Relaxed crystal structures

CaICl (P4/nmm), relaxed in r2SCAN:
{"group": "P4/nmm", "origin": 2, "cell": {"a": 4.651, "c": 7.987}, "sites": [["Ca", "2c", 0.25, 0.25, 0.2091], ["I", "2c", 0.25, 0.25, 0.6337], ["Cl", "2a", 0.75, 0.25, 0]]}

CaICl (P4/nmm), relaxed in r2SCAN:
{"group": "P4/nmm", "origin": 2, "cell": {"a": 4.453, "c": 14.228}, "sites": [["Ca", "2c", 0.25, 0.25, 0.1192], ["I", "2c", 0.25, 0.25, 0.7783], ["Cl", "2a", 0.75, 0.25, 0]]}

CaNH (P4/nmm), relaxed in r2SCAN:
{"group": "P4/nmm", "origin": 2, "cell": {"a": 4.599, "c": 3.643}, "sites": [["N", "2c", 0.25, 0.25, 0.2199], ["H", "2c", 0.25, 0.25, 0.5025], ["Ca", "2a", 0.75, 0.25, 0]]}

CaBrCl (P4/nmm), relaxed in r2SCAN:
{"group": "P4/nmm", "origin": 2, "cell": {"a": 5.036, "c": 7.321}, "sites": [["Cl", "2c", 0.25, 0.25, 0.1932], ["Br", "2c", 0.25, 0.25, 0.7521], ["Ca", "2a", 0.75, 0.25, 0]]}
